Relaxed structures from a DFT study of Y in place of Hf at the 180° domain wall on (010) in polar orthorhombic (Pca21) Hf0.5Zr0.5O2

They can include metastable forms and reference structures, such as a clean host or a free molecule. Learned potentials proposed many of the starting structures, and made any amorphous part.

The defect with the wall at one place (Hf35O144YZr36, charge -1), relaxed in r2SCAN+rVV10:
216
Lattice="5.0325 5.3034 0 -5.0325 5.3034 0 -0.0003 -0.0012 45.9899" pbc="T T T"
O -3.817 6.371 0.029
O 1.216 6.371 0.029
O -1.244 4.184 0.052
O 3.788 4.184 0.052
Hf 0.029 2.593 1.219
Zr -2.438 5.421 1.249
Zr 2.595 5.421 1.249
Hf 0.029 7.896 1.219
O -0.77 0.841 2.317
O 1.742 1.994 2.273
O -0.77 6.144 2.317
O 1.742 7.298 2.274
O -0.817 3.518 2.829
O -0.817 8.821 2.829
O -3.338 4.612 2.876
O 1.695 4.612 2.876
Zr -2.526 2.841 3.915
Zr 2.507 2.841 3.915
Hf -0.012 5.207 3.936
Hf -0.012 10.51 3.936
O -1.246 1.515 4.963
O -3.776 6.538 4.962
O 1.256 6.538 4.961
O -1.246 6.818 4.964
O 1.255 3.892 5.291
O -1.245 4.159 5.292
O 3.787 4.159 5.292
O 1.255 9.195 5.291
Hf 0.004 2.543 6.319
Zr -2.51 5.507 6.326
Zr 2.522 5.507 6.326
Hf 0.004 7.847 6.32
O 1.789 2.006 7.326
O 1.79 7.31 7.326
O -0.717 0.793 7.353
O -0.717 6.096 7.353
O -0.717 3.446 7.992
O -3.243 4.657 8.019
O 1.789 4.657 8.019
O -0.717 8.749 7.992
Zr -2.508 2.855 9.024
Zr 2.524 2.854 9.024
Hf 0.006 5.196 9.03
Hf 0.006 10.499 9.03
O -1.239 1.508 10.053
O -3.772 6.544 10.054
O 1.261 6.544 10.054
O -1.239 6.812 10.052
O 1.257 3.888 10.384
O -1.244 4.166 10.382
O 3.788 4.166 10.382
O 1.257 9.191 10.384
Hf -0.007 2.555 11.414
Zr -2.52 5.494 11.434
Zr 2.512 5.494 11.434
Hf -0.007 7.859 11.414
O -0.806 0.864 12.514
O 1.705 1.964 12.468
O -0.806 6.167 12.514
O 1.705 7.267 12.468
O -0.762 3.493 13.03
O -0.762 8.796 13.03
O -3.283 4.646 13.072
O 1.749 4.646 13.072
Zr -2.43 2.771 14.103
Zr 2.602 2.771 14.103
Hf 0.038 5.247 14.131
Hf 0.039 10.55 14.13
O -1.227 1.537 15.293
O 1.223 3.723 15.318
O -1.226 6.84 15.291
O 1.223 9.026 15.317
O -1.276 4.251 15.361
O 3.757 4.251 15.36
O -3.771 6.437 15.351
O 1.262 6.437 15.352
Hf -0.062 2.718 16.579
Zr -2.634 5.199 16.616
Zr 2.399 5.198 16.616
Hf -0.062 8.021 16.578
O -1.767 3.322 17.605
O -1.767 8.625 17.604
O 0.746 4.462 17.654
O 0.744 9.766 17.652
O 0.838 1.771 18.136
O 0.839 7.074 18.136
O -1.676 6.019 18.19
O 3.357 6.018 18.191
Hf 0.008 0.104 19.295
Hf 0.008 5.409 19.294
Zr -2.509 7.774 19.273
Zr 2.524 7.772 19.273
O 1.229 3.793 20.291
O -1.273 4.081 20.285
O 3.758 4.08 20.284
O 1.23 9.095 20.284
O -1.241 1.417 20.619
O -3.772 6.459 20.612
O 1.26 6.456 20.615
O -1.241 6.722 20.615
Hf -0.005 2.773 21.677
Zr -2.526 5.106 21.684
Zr 2.509 5.104 21.688
Hf -0.005 8.076 21.677
O -1.805 3.294 22.639
O -1.804 8.595 22.642
O 0.704 4.529 22.676
O 0.693 9.845 22.652
O 0.73 1.868 23.326
O 0.738 7.165 23.321
O 3.258 5.949 23.363
O -1.77 5.957 23.355
Hf 0.032 0.118 24.393
Hf 0.024 5.436 24.392
Zr 2.551 7.75 24.384
Zr -2.495 7.754 24.388
O 1.273 9.132 25.29
O 1.268 3.838 25.363
O -1.233 4.043 25.351
O 3.798 4.037 25.361
O -1.215 1.384 25.745
O -3.742 6.491 25.714
O 1.28 6.505 25.738
O -1.222 6.699 25.731
Hf 0.025 2.79 26.766
Zr -2.485 5.091 26.763
Zr 2.526 5.1 26.77
Hf 0.031 8.101 26.75
O -4.264 4.522 27.623
O -1.779 3.298 27.747
O 0.673 4.592 27.725
O -1.759 8.643 27.771
O 0.778 1.969 28.415
O -1.818 5.946 28.497
O 3.088 5.992 28.467
O 0.645 7.241 28.496
Y 0.012 0.095 29.463
Hf 0.015 5.435 29.477
Zr -2.491 7.749 29.498
Zr 2.521 7.747 29.489
O 1.245 3.864 30.465
O -1.238 4.038 30.487
O 3.744 3.958 30.57
O 1.297 9.082 30.577
O -1.288 1.415 30.917
O 1.247 6.468 30.866
O -1.225 6.651 30.876
O -3.728 6.574 30.957
Hf 0.015 2.775 31.844
Zr -2.511 5.095 31.86
Zr 2.519 5.094 31.859
Hf -0.002 8.062 31.866
O -1.789 3.31 32.898
O 0.708 4.527 32.898
O -1.8 8.595 32.917
O 0.694 9.836 32.909
O 0.661 1.895 33.608
O -1.821 5.938 33.612
O 3.202 5.934 33.618
O 0.692 7.179 33.586
Hf -0.017 0.125 34.572
Hf -0.012 5.423 34.57
Zr -2.539 7.743 34.573
Zr 2.511 7.747 34.561
O 1.247 3.824 35.613
O -1.25 4.046 35.615
O 3.78 4.047 35.62
O 1.25 9.122 35.608
O -1.281 1.4 35.981
O -3.813 6.464 35.985
O 1.22 6.466 35.976
O -1.278 6.699 35.976
Hf -0.009 8.072 36.946
Hf -0.011 2.769 36.95
Zr -2.528 5.097 36.954
Zr 2.504 5.101 36.954
O -1.801 3.3 37.984
O 0.704 4.51 38.012
O -1.802 8.603 37.984
O 0.705 9.812 38.011
O 0.678 1.872 38.665
O -1.827 5.942 38.689
O 3.206 5.942 38.691
O 0.68 7.175 38.662
Hf -0.031 0.113 39.662
Hf -0.031 5.418 39.662
Zr -2.55 7.751 39.654
Zr 2.483 7.751 39.654
O 1.233 3.8 40.72
O -1.268 4.064 40.719
O 3.765 4.064 40.72
O 1.233 9.103 40.72
O -1.295 1.423 41.049
O -3.826 6.438 41.047
O 1.207 6.438 41.046
O -1.295 6.726 41.049
Hf -0.014 2.75 42.045
Hf -0.014 8.054 42.045
Zr -2.532 5.116 42.067
Zr 2.5 5.116 42.067
O -1.702 3.357 43.142
O -1.701 8.661 43.142
O 0.812 4.421 43.195
O 0.812 9.724 43.195
O 0.729 1.807 43.683
O -1.783 5.965 43.731
O 3.249 5.965 43.731
O 0.729 7.11 43.683
Zr 2.386 2.54 44.725
Zr 2.386 7.843 44.725
Hf -0.074 5.365 44.762
Hf 4.958 5.366 44.762
O -1.282 1.594 45.974
O 1.243 3.781 45.978
O -1.282 6.898 45.974
O 1.243 9.084 45.978

The defect with the wall at one place (Hf35O144YZr36, charge -1), relaxed in r2SCAN+rVV10:
216
Lattice="5.0325 5.3034 0 -5.0325 5.3034 0 -0.0003 -0.0012 45.9899" pbc="T T T"
O -1.309 4.169 0.002
O 3.724 4.168 0.002
O -3.802 6.353 0.009
O 1.23 6.353 0.01
Hf 0.016 2.584 1.227
Hf 0.016 7.887 1.228
Zr -2.444 5.408 1.266
Zr 2.589 5.408 1.266
O -0.788 0.839 2.3
O 1.724 1.981 2.252
O -0.79 6.143 2.303
O 1.724 7.285 2.253
O -0.884 3.531 2.785
O -3.402 4.588 2.84
O 1.63 4.587 2.839
O -0.883 8.834 2.785
Zr -2.57 2.834 3.922
Zr 2.464 2.831 3.922
Hf -0.054 5.196 3.944
Hf -0.054 10.501 3.944
O -1.275 1.51 4.932
O -3.803 6.525 4.932
O 1.228 6.525 4.933
O -1.274 6.812 4.939
O 1.195 3.884 5.264
O -1.306 4.149 5.264
O 3.727 4.146 5.262
O 1.195 9.189 5.268
Hf -0.04 2.529 6.326
Zr -2.554 5.502 6.337
Zr 2.481 5.5 6.333
Hf -0.04 7.832 6.326
O 1.759 2.01 7.29
O -0.748 6.075 7.324
O 4.296 6.063 7.3
O 1.761 7.311 7.287
O -0.782 3.439 7.97
O 1.726 4.649 8.004
O -3.302 4.657 8.012
O -0.774 8.737 7.976
Zr -2.596 2.855 9.033
Zr 2.45 2.851 9.037
Hf -0.069 5.168 9.041
Hf -0.077 10.487 9.043
O -1.317 1.473 9.937
O 1.19 1.265 10.009
O 1.189 6.562 9.999
O -1.313 6.766 10.011
O 1.177 3.906 10.379
O -1.325 4.1 10.386
O 3.697 4.114 10.362
O 1.169 9.221 10.394
Hf -0.075 2.504 11.399
Zr -2.571 5.505 11.418
Zr 2.44 5.514 11.412
Hf -0.07 7.813 11.415
O 4.221 6.083 12.271
O 1.715 1.962 12.419
O -0.717 6.013 12.373
O 1.736 7.307 12.395
O -0.689 3.363 13.145
O -3.132 4.612 13.116
O 1.774 4.659 13.145
O -0.821 8.635 13.065
Zr -2.565 2.857 14.138
Zr 2.447 2.855 14.148
Hf -0.06 5.17 14.127
Y -0.056 10.51 14.111
O 1.193 6.566 15.135
O -1.289 6.74 15.114
O 1.244 1.343 15.217
O -1.341 1.523 15.224
O 1.18 3.953 15.524
O -1.291 4.136 15.515
O 3.683 4.03 15.605
O 1.243 9.189 15.566
Hf -0.043 2.542 16.515
Zr -2.565 5.51 16.508
Zr 2.466 5.509 16.509
Hf -0.06 7.829 16.492
O -0.753 6.077 17.546
O 1.743 7.293 17.546
O 1.755 2.01 17.565
O 4.294 6.071 17.557
O -0.738 3.425 18.235
O -3.247 4.671 18.267
O 1.776 4.666 18.261
O -0.706 8.709 18.257
Zr -2.557 2.857 19.21
Zr 2.493 2.861 19.222
Hf -0.034 5.181 19.22
Hf -0.028 10.479 19.221
O -1.296 1.482 20.257
O -3.826 6.558 20.268
O 1.205 6.559 20.263
O -1.293 6.78 20.261
O 1.232 3.906 20.625
O -1.267 4.138 20.625
O 3.767 4.14 20.634
O 1.235 9.205 20.629
Hf -0.036 2.532 21.594
Zr -2.55 5.504 21.603
Zr 2.482 5.508 21.602
Hf -0.035 7.835 21.599
O 1.758 2.002 22.631
O 1.756 7.304 22.632
O -0.75 0.791 22.659
O -0.749 6.093 22.66
O -0.725 3.429 23.311
O -3.251 4.663 23.34
O 1.782 4.663 23.338
O -0.723 8.732 23.314
Zr -2.529 2.854 24.303
Zr 2.503 2.853 24.303
Hf -0.015 5.187 24.311
Hf -0.016 10.491 24.311
O -1.279 1.501 25.367
O -3.811 6.54 25.367
O 1.221 6.54 25.367
O -1.279 6.804 25.368
O 1.249 3.878 25.697
O -1.253 4.166 25.695
O 3.779 4.166 25.695
O 1.249 9.182 25.698
Hf -0.032 2.55 26.693
Zr -2.547 5.488 26.716
Zr 2.486 5.488 26.716
Hf -0.032 7.854 26.693
O 1.656 1.944 27.79
O -0.857 6.183 27.843
O 4.175 6.183 27.843
O 1.656 7.247 27.79
O -0.775 3.494 28.332
O -0.775 8.797 28.332
O -3.294 4.64 28.381
O 1.738 4.64 28.381
Zr -2.432 2.762 29.373
Zr 2.6 2.762 29.373
Hf 0.027 5.238 29.411
Hf 0.027 10.542 29.411
O -1.29 1.52 30.624
O 1.235 3.706 30.622
O -1.29 6.823 30.624
O 1.235 9.009 30.623
O -1.262 4.234 30.668
O 3.77 4.234 30.668
O -3.835 6.42 30.692
O 1.197 6.421 30.692
Hf -0.075 2.707 31.857
Zr -2.642 5.182 31.888
Zr 2.39 5.182 31.888
Hf -0.075 8.01 31.857
O -1.788 3.305 32.912
O -1.788 8.609 32.912
O 0.725 4.458 32.956
O 0.725 9.761 32.956
O 0.771 1.782 33.467
O -1.74 5.991 33.514
O 3.292 5.991 33.514
O 0.771 7.085 33.467
Hf -0.034 0.093 34.574
Hf -0.034 5.396 34.575
Zr -2.553 7.763 34.553
Zr 2.479 7.763 34.553
O 1.199 3.785 35.602
O -1.302 4.066 35.6
O 3.73 4.066 35.6
O 1.199 9.088 35.602
O -1.301 1.408 35.929
O -3.833 6.444 35.93
O 1.199 6.444 35.93
O -1.301 6.712 35.929
Hf -0.05 2.756 36.958
Zr -2.568 5.097 36.965
Zr 2.464 5.097 36.965
Hf -0.05 8.06 36.958
O -1.835 3.294 37.964
O 0.671 4.507 37.991
O -1.835 8.597 37.965
O 0.671 9.81 37.992
O 0.671 1.854 38.631
O 0.672 7.157 38.631
O -1.835 5.946 38.657
O 3.198 5.946 38.657
Hf -0.052 0.104 39.669
Hf -0.052 5.407 39.669
Zr -2.57 7.749 39.663
Zr 2.462 7.749 39.663
O 1.193 3.791 40.691
O -1.307 4.059 40.693
O 3.725 4.06 40.693
O 1.193 9.095 40.691
O -1.303 1.412 41.022
O -3.834 6.437 41.02
O 1.198 6.437 41.02
O -1.303 6.716 41.022
Hf -0.039 2.744 42.053
Zr -2.559 5.11 42.074
Zr 2.474 5.11 42.073
Hf -0.039 8.048 42.053
O -1.75 3.336 43.108
O -1.75 8.639 43.108
O 0.761 4.435 43.153
O 0.762 9.739 43.153
O 0.718 1.805 43.668
O -1.794 5.957 43.71
O 3.238 5.957 43.71
O 0.718 7.109 43.668
Zr 2.385 2.529 44.741
Zr 2.384 7.832 44.741
Hf -0.084 5.355 44.77
Hf 4.949 5.355 44.77
O 1.178 3.763 45.927
O 1.178 9.066 45.929
O -1.269 1.577 45.955
O -1.268 6.88 45.956

The defect with the wall at one place (Hf35O144YZr36, charge -1), relaxed in r2SCAN+rVV10:
216
Lattice="5.0325 5.3034 0 -5.0325 5.3034 0 -0.0003 -0.0012 45.9899" pbc="T T T"
O -1.247 4.182 0.033
O 3.785 4.182 0.033
O -3.791 6.37 0.021
O 1.241 6.37 0.021
Hf 0.045 2.596 1.218
Hf 0.045 7.9 1.218
Zr -2.417 5.424 1.253
Zr 2.615 5.424 1.253
O -0.755 0.848 2.309
O 1.757 1.999 2.263
O -0.755 6.152 2.309
O 1.757 7.302 2.263
O -0.816 3.531 2.81
O -0.816 8.834 2.81
O -3.337 4.611 2.86
O 1.696 4.611 2.86
Zr -2.515 2.844 3.915
Zr 2.517 2.844 3.914
Hf -0.002 5.211 3.937
Hf -0.002 10.515 3.937
O -3.759 6.539 4.95
O 1.273 6.539 4.949
O -1.228 1.522 4.952
O -1.228 6.825 4.952
O 1.26 3.896 5.277
O -1.24 4.164 5.278
O 3.792 4.164 5.278
O 1.26 9.199 5.277
Hf 0.016 2.547 6.32
Zr -2.498 5.511 6.327
Zr 2.534 5.511 6.327
Hf 0.016 7.851 6.32
O -0.704 0.796 7.341
O 1.802 2.012 7.314
O -0.704 6.099 7.341
O 1.802 7.315 7.314
O -0.713 3.453 7.98
O -3.239 4.658 8.007
O 1.793 4.659 8.007
O -0.713 8.756 7.979
Zr -2.501 2.857 9.025
Zr 2.531 2.857 9.025
Hf 0.013 5.201 9.031
Hf 0.013 10.504 9.031
O -1.225 1.513 10.04
O -3.758 6.547 10.041
O 1.275 6.546 10.042
O -1.225 6.817 10.039
O 1.26 3.893 10.372
O -1.242 4.168 10.369
O 3.79 4.169 10.369
O 1.259 9.195 10.371
Hf 0.002 2.559 11.415
Zr -2.511 5.498 11.435
Zr 2.521 5.497 11.436
Hf 0.001 7.863 11.415
O -0.793 0.864 12.501
O 1.72 1.972 12.454
O -0.792 6.166 12.498
O 1.718 7.274 12.456
O -0.76 3.498 13.021
O -0.763 8.801 13.019
O -3.283 4.649 13.058
O 1.75 4.649 13.063
Zr -2.427 2.774 14.104
Zr 2.601 2.775 14.106
Hf 0.041 5.255 14.132
Hf 0.04 10.554 14.131
O -1.203 1.544 15.274
O 1.214 3.729 15.312
O -1.284 4.26 15.35
O 3.747 4.258 15.35
O -3.746 6.441 15.328
O 1.284 6.438 15.338
O -1.202 6.849 15.269
O 1.216 9.029 15.301
Hf -0.061 2.723 16.58
Zr -2.638 5.201 16.618
Zr 2.395 5.196 16.624
Hf -0.058 8.026 16.579
O -1.775 3.318 17.587
O -1.771 8.619 17.59
O 0.728 9.779 17.62
O 0.742 4.46 17.654
O 0.848 1.766 18.121
O 0.854 7.067 18.122
O -1.664 6.018 18.184
O 3.365 6.011 18.192
Hf 0.027 0.099 19.299
Hf 0.018 5.42 19.3
Zr -2.501 7.771 19.275
Zr 2.547 7.764 19.272
O 1.249 9.099 20.21
O 1.248 3.808 20.287
O -1.255 4.069 20.27
O 3.777 4.062 20.28
O -1.225 1.402 20.63
O -3.753 6.47 20.594
O 1.267 6.485 20.624
O -1.234 6.719 20.616
Hf 0.006 2.785 21.68
Zr -2.504 5.099 21.676
Zr 2.509 5.103 21.682
Hf 0.014 8.095 21.664
O -4.27 4.517 22.538
O 0.671 4.585 22.643
O -1.783 3.304 22.664
O -1.761 8.648 22.689
O 0.784 1.957 23.313
O -1.813 5.952 23.398
O 3.096 6.001 23.366
O 0.649 7.233 23.398
Y 0.004 0.092 24.373
Hf 0.01 5.431 24.389
Zr -2.497 7.75 24.409
Zr 2.515 7.749 24.398
O 1.236 3.859 25.376
O -1.246 4.04 25.398
O 3.736 3.959 25.482
O 1.289 9.078 25.486
O -1.295 1.416 25.825
O 1.241 6.464 25.775
O -1.231 6.652 25.784
O -3.735 6.571 25.865
Hf 0.009 2.773 26.756
Zr -2.518 5.095 26.772
Zr 2.513 5.093 26.772
Hf -0.008 8.06 26.777
O -1.794 3.309 27.807
O 0.702 4.526 27.808
O -1.806 8.593 27.827
O 0.687 9.836 27.818
O 0.659 1.894 28.518
O -1.824 5.937 28.522
O 3.2 5.932 28.528
O 0.69 7.178 28.496
Hf -0.018 0.124 29.484
Hf -0.013 5.422 29.482
Zr -2.54 7.741 29.485
Zr 2.51 7.745 29.473
O 1.245 3.825 30.52
O -1.252 4.042 30.522
O 3.779 4.043 30.527
O 1.249 9.123 30.515
O -1.28 1.395 30.892
O -3.812 6.466 30.896
O 1.221 6.468 30.887
O -1.277 6.694 30.888
Hf -0.012 2.77 31.86
Zr -2.529 5.094 31.863
Zr 2.502 5.098 31.864
Hf -0.011 8.073 31.855
O -1.815 3.291 32.883
O 0.69 4.518 32.911
O -1.816 8.594 32.883
O 0.691 9.82 32.91
O 0.674 1.877 33.581
O -1.831 5.935 33.606
O 3.202 5.935 33.607
O 0.676 7.179 33.578
Hf -0.019 0.119 34.575
Hf -0.02 5.424 34.575
Zr -2.537 7.744 34.567
Zr 2.495 7.743 34.567
O 1.239 3.818 35.604
O -1.262 4.043 35.602
O 3.77 4.043 35.603
O 1.239 9.121 35.603
O -1.281 1.395 35.968
O -3.812 6.465 35.968
O 1.22 6.466 35.967
O -1.281 6.699 35.968
Hf -0.015 2.768 36.949
Hf -0.015 8.071 36.95
Zr -2.533 5.097 36.955
Zr 2.499 5.097 36.955
O -1.809 3.298 37.971
O 0.697 4.514 37.998
O -1.809 8.601 37.972
O 0.697 9.817 37.999
O 0.681 1.871 38.653
O -1.825 5.942 38.679
O 3.207 5.942 38.68
O 0.681 7.174 38.653
Hf -0.028 0.113 39.663
Hf -0.028 5.417 39.663
Zr -2.546 7.751 39.656
Zr 2.486 7.751 39.656
O 1.231 3.801 40.705
O -1.269 4.063 40.706
O 3.763 4.063 40.706
O 1.231 9.104 40.705
O -1.285 1.42 41.038
O -3.816 6.441 41.035
O 1.217 6.441 41.035
O -1.285 6.723 41.038
Hf -0.009 2.751 42.045
Hf -0.009 8.054 42.045
Zr -2.527 5.116 42.067
Zr 2.505 5.116 42.067
O -1.707 3.35 43.124
O -1.707 8.653 43.124
O 0.805 4.431 43.174
O 0.805 9.734 43.174
O 0.741 1.811 43.676
O -1.772 5.961 43.723
O 3.26 5.961 43.723
O 0.74 7.114 43.676
Zr 2.404 2.538 44.729
Zr 2.403 7.841 44.728
Hf -0.058 0.063 44.764
Hf -0.058 5.366 44.764
O -1.256 1.593 45.964
O 1.238 3.78 45.953
O -1.256 6.896 45.964
O 1.239 9.084 45.953

The defect with the wall at one place (Hf35O144YZr36, charge -1), relaxed in r2SCAN+rVV10:
216
Lattice="5.0325 5.3034 0 -5.0325 5.3034 0 -0.0003 -0.0012 45.9899" pbc="T T T"
O -1.245 4.174 0.021
O 3.788 4.174 0.021
O -3.785 6.365 0.015
O 1.247 6.365 0.015
Hf 0.057 2.58 1.219
Zr -2.416 5.41 1.248
Zr 2.616 5.41 1.248
Hf 0.056 7.884 1.219
O -0.744 0.823 2.303
O 1.767 1.977 2.261
O -0.744 6.126 2.303
O 1.767 7.281 2.261
O -0.805 3.507 2.811
O -0.805 8.81 2.811
O -3.325 4.59 2.858
O 1.708 4.59 2.858
Zr -2.505 2.823 3.914
Zr 2.527 2.823 3.914
Hf 0.007 5.189 3.932
Hf 0.007 10.492 3.932
O -1.217 1.496 4.946
O -3.748 6.518 4.943
O 1.285 6.518 4.943
O -1.217 6.799 4.946
O 1.271 3.875 5.276
O -1.229 4.136 5.276
O 3.804 4.136 5.276
O 1.271 9.179 5.276
Hf 0.031 2.518 6.314
Zr -2.485 5.488 6.322
Zr 2.548 5.488 6.322
Hf 0.031 7.822 6.315
O -0.677 0.76 7.328
O 1.828 1.992 7.302
O -0.677 6.064 7.328
O 1.828 7.295 7.302
O -0.69 3.42 7.982
O -3.216 4.635 8.009
O 1.816 4.635 8.009
O -0.69 8.723 7.981
Zr -2.49 2.834 9.023
Zr 2.542 2.834 9.022
Hf 0.024 5.165 9.027
Hf 0.024 10.469 9.027
O -1.212 1.467 10.015
O -3.743 6.533 10.014
O 1.29 6.533 10.014
O -1.211 6.77 10.014
O 1.273 3.885 10.376
O -1.227 4.115 10.376
O 3.805 4.115 10.375
O 1.273 9.187 10.375
Hf 0.031 2.508 11.403
Zr -2.485 5.486 11.411
Zr 2.547 5.486 11.411
Hf 0.03 7.811 11.402
O -0.676 0.756 12.41
O 1.833 1.987 12.38
O -0.674 6.058 12.41
O 1.83 7.288 12.383
O -0.679 3.412 13.066
O -3.207 4.629 13.087
O 1.825 4.63 13.091
O -0.684 8.717 13.061
Zr -2.477 2.819 14.113
Zr 2.554 2.824 14.112
Hf 0.037 5.166 14.116
Hf 0.035 10.466 14.113
O -1.199 1.474 15.121
O -3.732 6.514 15.104
O 1.305 6.507 15.117
O -1.194 6.783 15.114
O -1.222 4.13 15.448
O 3.809 4.133 15.445
O 1.275 9.157 15.436
O 1.278 3.86 15.451
Hf 0.026 2.523 16.503
Zr -2.489 5.468 16.509
Zr 2.542 5.457 16.525
Hf 0.025 7.829 16.507
O 1.752 1.938 17.512
O 1.74 7.227 17.535
O -0.778 0.829 17.588
O -0.774 6.125 17.586
O -0.729 3.455 18.107
O -3.276 4.588 18.092
O 1.764 4.605 18.148
O -0.759 8.754 18.092
Zr -2.402 2.728 19.19
Hf 0.072 5.23 19.218
Zr -2.437 8.031 19.207
Hf 0.079 10.503 19.2
O -3.686 6.418 20.296
O 1.239 8.998 20.336
O -1.179 1.527 20.417
O 1.232 3.713 20.418
O -1.275 4.247 20.415
O 3.766 4.225 20.419
O 1.314 6.431 20.396
O -1.185 6.846 20.413
Hf -0.096 2.792 21.706
Zr -2.599 5.245 21.679
Zr 2.439 5.213 21.678
Hf -0.05 8.088 21.685
O -4.245 4.52 22.579
O -1.751 3.43 22.741
O 0.725 4.587 22.707
O -1.713 8.744 22.767
O 0.892 1.894 23.184
O 3.219 6.159 23.249
O -1.72 6.074 23.322
O 0.737 7.206 23.331
Y -0.029 0.114 24.358
Hf -0.012 5.453 24.387
Zr -2.51 7.805 24.397
Zr 2.499 7.811 24.388
O 1.198 3.865 25.383
O -1.28 4.105 25.422
O 3.703 4.021 25.506
O 1.253 9.101 25.492
O -1.326 1.467 25.804
O 1.214 6.482 25.759
O -3.77 6.59 25.841
O -1.261 6.712 25.766
Hf -0.023 2.799 26.761
Zr -2.557 5.139 26.776
Zr 2.478 5.131 26.782
Hf -0.038 8.093 26.784
O -1.816 3.341 27.815
O 0.684 4.549 27.817
O -1.823 8.626 27.84
O 0.671 9.862 27.829
O 0.647 1.916 28.513
O -1.836 5.971 28.518
O 3.189 5.967 28.524
O 0.677 7.2 28.49
Hf -0.038 0.151 29.49
Hf -0.034 5.45 29.485
Zr -2.559 7.771 29.489
Zr 2.49 7.777 29.474
O 1.225 3.85 30.524
O -1.272 4.072 30.526
O 3.759 4.073 30.533
O 1.228 9.148 30.52
O -1.3 1.424 30.893
O -3.832 6.491 30.899
O 1.201 6.493 30.888
O -1.297 6.722 30.889
Hf -0.03 2.795 31.865
Zr -2.548 5.12 31.867
Zr 2.483 5.125 31.867
Hf -0.029 8.098 31.861
O -1.832 3.316 32.887
O 0.674 4.542 32.914
O -1.833 8.618 32.886
O 0.676 9.844 32.914
O 0.66 1.9 33.584
O -1.844 5.958 33.609
O 3.189 5.958 33.609
O 0.662 7.202 33.581
Hf -0.033 0.141 34.579
Hf -0.034 5.446 34.579
Zr -2.55 7.766 34.569
Zr 2.483 7.765 34.571
O 1.227 3.838 35.606
O -1.274 4.063 35.605
O 3.759 4.063 35.605
O 1.227 9.141 35.606
O -1.292 1.415 35.971
O -3.823 6.485 35.97
O 1.21 6.486 35.97
O -1.292 6.719 35.971
Hf -0.025 2.786 36.952
Zr -2.543 5.115 36.957
Zr 2.489 5.115 36.957
Hf -0.025 8.089 36.953
O -1.818 3.315 37.973
O 0.688 4.531 38
O -1.819 8.619 37.973
O 0.688 9.834 38
O 0.674 1.888 38.655
O -1.831 5.958 38.681
O 3.201 5.957 38.681
O 0.674 7.191 38.655
Hf -0.034 0.129 39.665
Hf -0.033 5.432 39.665
Zr -2.55 7.765 39.657
Zr 2.482 7.765 39.657
O 1.228 3.814 40.706
O -1.272 4.075 40.706
O 3.76 4.075 40.706
O 1.228 9.117 40.706
O -1.288 1.433 41.039
O -3.819 6.454 41.036
O 1.214 6.455 41.036
O -1.288 6.736 41.039
Hf -0.01 2.762 42.047
Hf -0.01 8.065 42.047
Zr -2.53 5.127 42.066
Zr 2.503 5.127 42.066
O -1.708 3.362 43.124
O -1.708 8.665 43.124
O 0.805 4.442 43.173
O 0.805 9.745 43.173
O 0.741 1.824 43.679
O -1.77 5.973 43.721
O 3.262 5.973 43.72
O 0.741 7.127 43.679
Zr 2.412 2.541 44.731
Zr 2.412 7.844 44.731
Hf -0.06 0.067 44.761
Hf -0.06 5.37 44.761
O -1.253 1.586 45.967
O 1.245 3.776 45.963
O -1.253 6.89 45.967
O 1.245 9.08 45.963
